Relaxed structures from a DFT study of the gas-phase ligand exchange RuF5 + SiH2Cl2 → RuClF4 + SiH2ClF

They can include metastable forms and fragments. Learned potentials proposed many of the starting structures.

The products' complex (2 Cl, 5 F, 2 H, 1 Ru and 1 Si atoms, quartet), relaxed in ωB97X-D3(BJ):
11
pbc="F F F"
Ru -0.586 -0.963 0.908
F -0.095 -0.092 -1.022
F -1.801 0.436 0.933
F 0.684 0.229 1.53
F -1.029 -1.574 2.53
F -1.827 -1.977 0.025
Cl 2.624 1.049 -1.184
Si 0.641 1.372 -1.297
H 0.24 1.69 -2.675
H 0.162 2.292 -0.262
Cl 0.989 -2.462 0.513

The reactants' complex (2 Cl, 5 F, 2 H, 1 Ru and 1 Si atoms, quartet), relaxed in ωB97X-D3(BJ):
11
pbc="F F F"
Ru -0.562 -1.389 0.113
F 1.004 -0.795 -0.705
F -2.161 -1.706 0.935
F 0.245 -1.135 1.744
F -0.094 -3.123 0.037
F -1.382 -1.428 -1.524
Cl -1.137 1.019 0.201
Si 0.795 1.839 -0.187
H 1.062 1.658 -1.616
H 1.708 1.251 0.795
Cl 0.521 3.811 0.206
